Relaxed structures from a DFT study of interstitial O in amorphous In-Ga-Zn oxide (In:Ga:Zn = 1:3:6)

They can include metastable forms and reference structures, such as a clean host or a free molecule. Learned potentials proposed many of the starting structures, and made any amorphous part.

A periodic cell (Ga21In7O85Zn42, charge -2), relaxed in HSE06:
155
Lattice="12.4726 0 0 0 12.4726 0 0 0 12.4726" pbc="T T T"
Zn 1.901 1.963 0.029
Zn 6.232 4.186 0.024
O 2.715 5.958 0.167
Ga 10.319 6.267 0.244
O 5.699 11.426 0.177
Zn 9.615 11.887 0.247
Ga 2.447 9.403 0.295
O 8.154 0.745 0.461
Ga 8.767 9.079 0.577
Zn 12.093 8.932 0.667
O 11.64 10.889 0.68
O 3.533 0.817 0.788
O 10.855 2.709 0.866
O 4.62 3.559 1.042
O 1.438 3.357 1.298
Zn 3.056 4.598 1.466
Zn 6.932 12.188 1.55
Zn 11.968 1.034 1.607
O 7.534 3.745 1.56
Zn 6.339 7.374 1.563
In 8.974 2.257 1.709
In 12.071 4.428 1.693
O 9.17 10.447 1.801
Ga 4.487 1.99 1.908
O 10.267 5.535 1.879
Zn 2.279 11.756 1.94
O 8.255 7.873 2.018
O 1.884 9.722 1.999
O 10.214 0.482 2.288
Ga 10.949 10.636 2.393
O 6.076 1.265 2.457
O 11.399 8.829 2.451
O 1.08 0.633 2.565
O 0.595 6.358 2.639
O 5.158 8.618 2.63
O 5.605 5.893 2.671
Ga 6.83 4.626 3.007
O 6.802 11.011 3.017
Zn 9.177 6.531 3.116
Zn 8.064 9.561 3.214
In 1.478 2.545 3.399
O 2.768 4.428 3.404
Ga 5.197 10.251 3.372
O 3.647 11.21 3.402
O 3.584 1.909 3.537
Ga 12.097 7.594 3.549
O 12.067 3.554 3.553
Zn 2.335 8.905 3.603
Zn 4.836 7.13 3.871
O 8.451 1.939 3.987
Zn 1.935 5.993 4.01
Ga 6.596 1.844 4.125
O 11.201 11.159 4.087
O 8.091 5.324 4.154
In 9.793 0.205 4.332
O 6.002 3.583 4.369
O 10.739 6.72 4.441
Zn 3.849 0.275 4.527
Zn 4.067 3.629 4.544
O 3.091 7.472 4.575
Zn 11.596 4.962 4.801
O 0.667 8.576 4.797
O 8.237 8.62 4.815
O 5.59 10.073 5.265
O 5.662 0.847 5.356
O 1.226 2.046 5.383
Zn 12.087 10.097 5.405
O 8.472 11.607 5.487
O 5.89 7.111 5.56
Zn 9.221 2.748 5.737
O 0.805 5.649 5.672
Zn 9.691 7.677 5.729
Zn 6.662 11.721 5.815
Ga 6.732 8.706 5.866
O 10.473 1.195 6
In 7.147 5.353 6.025
Zn 12.037 2.52 6.21
O 10.784 3.971 6.224
O 3.371 3.836 6.298
Zn 1.414 0.443 6.362
O 3.256 12.173 6.365
Zn 1.215 7.518 6.482
O 10.623 9.22 6.45
Zn 4.237 10.488 6.71
O 0.345 11.308 6.73
Zn 9.047 10.38 6.779
O 8.064 3.708 6.872
Ga 1.878 4.71 6.859
Zn 4.391 6.896 6.88
O 8.737 6.532 7.004
Zn 4.695 0.806 7.206
Zn 11.244 0.035 7.44
O 7.605 9.173 7.436
O 5.651 5.433 7.508
O 2.603 6.383 7.457
O 4.379 8.777 7.479
Zn 9.605 4.742 7.577
O 5.696 11.616 7.61
O 0.124 1.384 7.734
Zn 4.662 3.832 7.699
O 0.453 8.662 7.919
Ga 11.189 9.361 8.238
Zn 1.205 10.626 8.315
O 10.198 11.111 8.308
O 1.213 4.063 8.444
Ga 8.306 7.72 8.388
O 4.846 2.119 8.466
O 9.93 8.264 9.066
Ga 4.219 8.772 9.29
In 1.099 2.023 9.392
O 10.167 4.905 9.354
Zn 2.742 5.705 9.373
Ga 5.993 11.556 9.403
Zn 5.903 5.515 9.497
O 7.128 7.061 9.543
O 2.567 9.658 9.501
Zn 12.116 4.772 9.625
O 1.179 12.196 9.6
O 4.192 4.409 9.725
O 4.132 7.082 9.935
Zn 1.001 8.359 9.852
O 7.492 12.425 9.912
O 5.594 9.83 10.048
Zn 9.243 11.66 9.955
O 1.002 6.356 10.107
O 12.011 9.814 10.103
Ga 4.394 2.625 10.185
O 4.453 12.276 10.224
Zn 2.782 11.431 10.396
O 12.117 3.014 10.455
Ga 8.845 4.359 10.549
O 6.998 4.236 10.572
O 2.702 2.101 10.707
Zn 10.308 9.054 10.757
O 10.554 0.205 11.058
Zn 7.596 1.532 11.117
O 9.216 2.64 11.077
In 0.006 11.645 11.317
O 5.636 1.934 11.43
Zn 7.372 6.923 11.407
Ga 10.992 2.046 11.515
O 9.085 10.325 11.533
O 8.931 5.81 11.703
Ga 4.762 0.375 11.947
Zn 4.238 6.838 11.876
Ga 5.652 9.755 11.912
Ga 1.122 6.397 11.971
O 1.084 8.283 12.082
O 0.207 1.055 12.221
O 2.029 11.092 12.166
O 12.018 5.579 12.332
O 4.09 8.831 12.263
O 5.927 6.17 12.437
O 7.045 8.685 12.389
O 10.34 8.107 12.458
